Relaxed surfaces of Zr3AlNi2N (Fd-3m)

Miller indices refer to the conventional cell with roughly a = 11.8 Å. A slab's termination, or an adsorbate's site, needn't be the most stable one. Unless it was free, the lattice is the bulk crystal's, which may come from another functional.

A (111) slab (8 Al, 8 N, 16 Ni and 24 Zr atoms), relaxed in r2SCAN with the first 21 atoms held:
56
Lattice="8.3852 0 0 -4.1926 7.2618 0 0 0 27.1486" pbc="T T F"
Al 0 0 11.376
Al 4.193 0 11.376
Al -2.096 3.631 11.376
N 2.096 3.631 11.376
Ni 6.289 1.21 12.231
Zr 0.494 2.706 12.635
Zr 3.699 2.706 12.635
Zr 2.096 5.482 12.635
Ni 2.096 0.402 12.802
Ni -0.7 5.245 12.802
Ni 4.892 5.245 12.802
Zr 4.686 0.285 14.347
Zr 7.892 0.285 14.347
Zr 6.289 3.061 14.347
N 0 2.421 14.799
N 4.193 2.421 14.799
Al -2.096 6.052 14.799
N 2.096 6.052 14.799
Zr 2.096 1.78 15.252
Zr 0.494 4.556 15.252
Zr 3.699 4.556 15.252
Zr 0.538 2.731 7.575
Zr 3.654 2.731 7.575
Zr 2.096 5.43 7.575
N 2.096 1.173 7.894
Al 6.289 1.21 7.88
N -0.032 4.86 7.894
N 4.225 4.86 7.894
Zr -2.096 4.24 8.458
Zr -3.665 6.957 8.458
Zr -0.528 6.957 8.458
Ni -0.669 2.035 9.912
Ni 4.861 2.035 9.912
Ni 2.096 6.824 9.912
Zr 2.096 1.766 10.155
Zr 0.482 4.563 10.155
Zr 3.711 4.563 10.155
Ni -2.096 6.052 10.509
Ni -2.096 4.396 16.81
Ni -3.53 6.879 16.81
Ni -0.663 6.879 16.81
Zr -0.5 2.132 17.001
Zr 4.692 2.132 17.001
Zr 2.096 6.629 17.001
Ni 2.096 3.631 17.307
Al 2.096 1.174 18.19
Al -0.032 4.86 18.19
Al 4.224 4.86 18.19
N 6.289 1.21 18.433
Ni -2.096 6.052 18.746
Ni 0.642 2.791 19.284
Ni 3.551 2.791 19.284
Ni 2.096 5.311 19.284
Zr 4.566 0.216 19.463
Zr 8.012 0.216 19.463
Zr 6.289 3.199 19.463

A (110) slab (12 Al, 12 N, 24 Ni and 36 Zr atoms), relaxed in r2SCAN with the first 28 atoms held:
84
Lattice="8.3852 0 0 0 11.8585 0 0 0 26.1814" pbc="T T F"
Ni 2.096 5.434 11.693
Ni 6.289 6.424 11.693
Zr 4.686 1.482 11.899
Zr 7.892 1.482 11.899
Zr 0.494 10.376 11.899
Zr 3.699 10.376 11.899
Al 2.096 2.965 12.392
N 6.289 2.965 12.392
N 2.096 8.894 12.392
Al 6.289 8.894 12.392
Zr 4.686 4.447 12.886
Zr 7.892 4.447 12.886
Zr 0.494 7.412 12.886
Zr 3.699 7.412 12.886
Ni 2.096 0.495 13.092
Ni 6.289 11.364 13.092
Al 0 0 14.489
Al 4.193 0 14.489
Zr 6.289 2.18 14.489
Ni 0.7 2.47 14.489
Ni 3.493 2.47 14.489
Zr 2.096 5.145 14.489
N 0 5.929 14.489
N 4.193 5.929 14.489
Zr 6.289 6.714 14.489
Ni 4.892 9.389 14.489
Ni 7.685 9.389 14.489
Zr 2.096 9.678 14.489
Ni 2.096 0.594 7.821
Ni 6.289 11.264 7.821
Zr 4.598 4.46 7.889
Zr 7.98 4.46 7.889
Zr 0.405 7.398 7.889
Zr 3.787 7.398 7.889
N 6.289 3.054 8.077
N 2.096 8.804 8.077
Al 2.096 2.999 8.283
Al 6.289 8.859 8.283
Zr 4.742 1.501 8.651
Zr 7.835 1.501 8.651
Zr 0.55 10.358 8.651
Zr 3.643 10.358 8.651
Ni 2.096 5.435 8.882
Ni 6.289 6.424 8.882
N 0 0 10.29
N 4.193 0 10.29
Zr 2.096 0.794 10.294
Ni 0.677 3.48 10.319
Ni 3.516 3.48 10.319
Zr 6.289 3.785 10.314
Al 0 5.929 10.337
Al 4.193 5.929 10.337
Zr 2.096 8.074 10.314
Ni 4.87 8.379 10.319
Ni 7.708 8.379 10.319
Zr 6.289 11.064 10.294
Ni 2.096 0.468 15.927
Ni 6.289 11.39 15.927
Zr 4.68 4.423 16.072
Zr 7.898 4.423 16.072
Zr 0.488 7.436 16.072
Zr 3.705 7.436 16.072
Al 2.096 2.881 16.488
Al 6.289 8.978 16.488
N 6.289 2.972 16.626
N 2.096 8.886 16.626
Zr 4.678 1.484 17.129
Zr 7.9 1.484 17.129
Zr 0.486 10.374 17.129
Zr 3.707 10.374 17.129
Ni 2.096 5.456 17.25
Ni 6.289 6.402 17.25
Ni 0.691 3.561 18.336
Ni 3.502 3.561 18.336
Ni 4.883 8.297 18.336
Ni 7.695 8.297 18.336
Al 0 5.929 18.543
Al 4.193 5.929 18.543
N 0 0 18.599
N 4.193 0 18.599
Zr 6.289 3.776 18.635
Zr 2.096 8.082 18.635
Zr 2.096 0.761 18.684
Zr 6.289 11.098 18.684

A (100) slab (8 Al, 8 N, 16 Ni and 24 Zr atoms), relaxed in r2SCAN with the first 21 atoms held:
56
Lattice="8.3852 0 0 0 8.3852 0 0 0 26.1606" pbc="T T F"
Zr 6.289 0 11.163
Ni 0.7 0 11.452
Ni 3.493 0 11.452
Al 2.096 2.096 11.947
N 6.289 2.096 11.947
Al 2.096 6.289 11.947
N 6.289 6.289 11.947
Ni 0.7 4.193 12.442
Ni 3.493 4.193 12.442
Zr 6.289 4.193 12.731
Zr 4.686 1.603 13.429
Zr 7.892 1.603 13.429
Zr 4.686 6.782 13.429
Zr 7.892 6.782 13.429
Zr 2.096 0 14.127
Ni 2.096 2.796 14.417
Ni 2.096 5.589 14.417
N 0 0 14.912
N 4.193 0 14.912
Al 0 4.193 14.912
Al 4.193 4.193 14.912
Zr 0.516 2.589 7.552
Zr 3.676 2.589 7.552
Zr 0.516 5.796 7.552
Zr 3.676 5.796 7.552
Zr 6.289 4.193 8.258
Ni 6.289 1.445 8.589
Ni 6.289 6.94 8.589
N 0.047 4.193 8.946
N 4.146 4.193 8.946
Al 0.003 0 9.034
Al 4.19 0 9.034
Ni 2.096 1.416 9.387
Ni 2.096 6.969 9.387
Zr 2.096 4.193 9.783
Zr 4.681 2.591 10.454
Zr 7.897 2.591 10.454
Zr 4.681 5.795 10.454
Zr 7.897 5.795 10.454
Ni 6.289 2.829 15.307
Ni 6.289 5.556 15.307
Zr 6.289 0 15.635
Zr 0.479 1.647 16.479
Zr 3.713 1.647 16.479
Zr 0.479 6.738 16.479
Zr 3.713 6.738 16.479
Ni 4.981 4.193 17.089
Ni 7.597 4.193 17.089
Zr 2.096 4.193 17.396
N 2.096 2.036 17.842
Al 6.289 2.248 17.772
Al 6.289 6.137 17.772
N 2.096 6.349 17.842
Ni 5.096 0 18.004
Ni 7.482 0 18.004
Zr 2.096 0 18.549

A (211) slab (20 Al, 20 N, 40 Ni and 60 Zr atoms), relaxed in r2SCAN with the first 52 atoms held:
140
Lattice="8.3852 0 0 0 20.5396 0 0 0 27.1031" pbc="T T F"
Zr 4.686 9.817 11.416
Zr 7.892 9.817 11.416
Zr 4.686 14.952 11.416
Zr 7.892 14.952 11.416
Ni 4.892 1.426 11.535
Ni 7.685 1.426 11.535
Ni 2.096 8.272 11.533
Zr 2.096 1.259 11.771
Zr 2.096 16.663 11.771
N 2.096 3.423 12.341
Al 6.289 3.423 12.341
Ni 6.289 7.701 12.341
Al 2.096 13.693 12.341
N 6.289 13.693 12.341
Ni 6.289 19.685 12.341
Zr 2.096 5.588 12.911
Zr 2.096 10.723 12.911
Ni 4.892 5.421 13.147
Ni 7.685 5.421 13.147
Ni 2.096 19.114 13.149
Zr 4.686 12.434 13.267
Zr 7.892 12.434 13.267
Zr 4.686 17.569 13.267
Zr 7.892 17.569 13.267
Al 0 0 13.552
Al 4.193 0 13.552
N 0 10.27 13.552
N 4.193 10.27 13.552
Zr 0.494 2.97 13.836
Zr 3.699 2.97 13.836
Zr 0.494 8.105 13.836
Zr 3.699 8.105 13.836
Ni 6.289 1.426 13.954
Ni 0.7 15.119 13.956
Ni 3.493 15.119 13.956
Zr 6.289 9.817 14.192
Zr 6.289 14.952 14.192
Ni 2.096 0.855 14.762
N 2.096 6.847 14.762
Al 6.289 6.847 14.762
Ni 2.096 12.839 14.762
Al 2.096 17.116 14.762
N 6.289 17.116 14.762
Zr 6.289 3.876 15.332
Zr 6.289 19.281 15.332
Ni 6.289 12.267 15.57
Ni 0.7 19.114 15.568
Ni 3.493 19.114 15.568
Zr 0.494 5.588 15.687
Zr 3.699 5.588 15.687
Zr 0.494 10.723 15.687
Zr 3.699 10.723 15.687
N 6.289 6.633 7.763
Al 2.096 6.987 7.859
Ni 6.289 12.765 7.986
Zr 2.096 19.283 8.13
Zr 2.096 3.841 8.161
Zr 4.624 5.702 8.408
Zr 7.954 5.702 8.408
Zr 4.519 10.757 8.453
Zr 8.059 10.757 8.453
N 4.23 3.462 8.615
N 8.348 3.462 8.615
Ni 4.81 19.116 8.583
Ni 7.768 19.116 8.583
Ni 2.096 12.283 8.753
Al 0.08 13.663 8.796
Al 4.113 13.663 8.796
Zr 0.485 1.317 9.023
Zr 3.708 1.317 9.023
Zr 0.508 16.678 8.987
Zr 3.685 16.678 8.987
Ni 6.289 14.967 9.248
Zr 6.289 8.102 9.289
Ni 0.664 8.276 9.305
Ni 3.529 8.276 9.305
Zr 6.289 3.139 9.366
N 6.289 10.27 9.771
N 2.096 0.031 9.902
Al 6.289 0.092 9.948
Ni 2.096 14.623 9.893
Al 2.096 10.21 9.962
Ni 2.096 5.945 10.09
Zr 6.289 12.409 10.468
Zr 6.289 17.554 10.464
Ni 6.289 5.378 10.741
Ni 0.698 12.209 10.786
Ni 3.495 12.209 10.786
Zr 0.479 3.906 10.863
Zr 3.714 3.906 10.863
Zr 0.487 19.299 10.867
Zr 3.706 19.299 10.867
N 0.023 17.119 11.099
N 4.17 17.119 11.099
Al 4.244 6.827 11.158
Al 8.334 6.827 11.158
Al 0.02 13.727 15.89
Al 4.172 13.727 15.89
N 4.211 3.423 16.001
N 8.367 3.423 16.001
Zr 4.663 16.653 16.214
Zr 7.915 16.653 16.214
Zr 4.682 1.243 16.295
Zr 7.896 1.243 16.295
Ni 4.885 8.329 16.31
Ni 7.693 8.329 16.31
Ni 2.096 15.079 16.378
Zr 2.096 2.939 16.552
Zr 2.096 8.15 16.628
Ni 6.289 5.992 17.142
Al 6.289 10.295 17.141
Ni 6.289 14.506 17.145
Al 2.096 20.38 17.17
N 6.289 20.449 17.248
N 2.096 10.347 17.33
Zr 2.096 12.57 17.613
Ni 4.89 12.262 17.709
Ni 7.688 12.262 17.709
Zr 2.096 17.21 17.794
Ni 2.096 5.504 17.968
Zr 4.65 19.177 18.087
Zr 7.927 19.177 18.087
Zr 4.735 3.895 18.209
Zr 7.843 3.895 18.209
Al 4.243 6.885 18.294
Al 8.334 6.885 18.294
Ni 6.289 8.262 18.367
Ni 0.774 1.461 18.527
Ni 3.419 1.461 18.527
N 0.042 16.993 18.474
N 4.151 16.993 18.474
Zr 0.36 9.832 18.649
Zr 3.832 9.832 18.649
Zr 0.026 14.753 18.604
Zr 4.167 14.753 18.604
Zr 6.289 1.287 19.034
Zr 6.289 16.862 19.03
Ni 2.096 7.827 19.12
Al 2.096 3.411 19.349
N 6.289 3.256 19.399
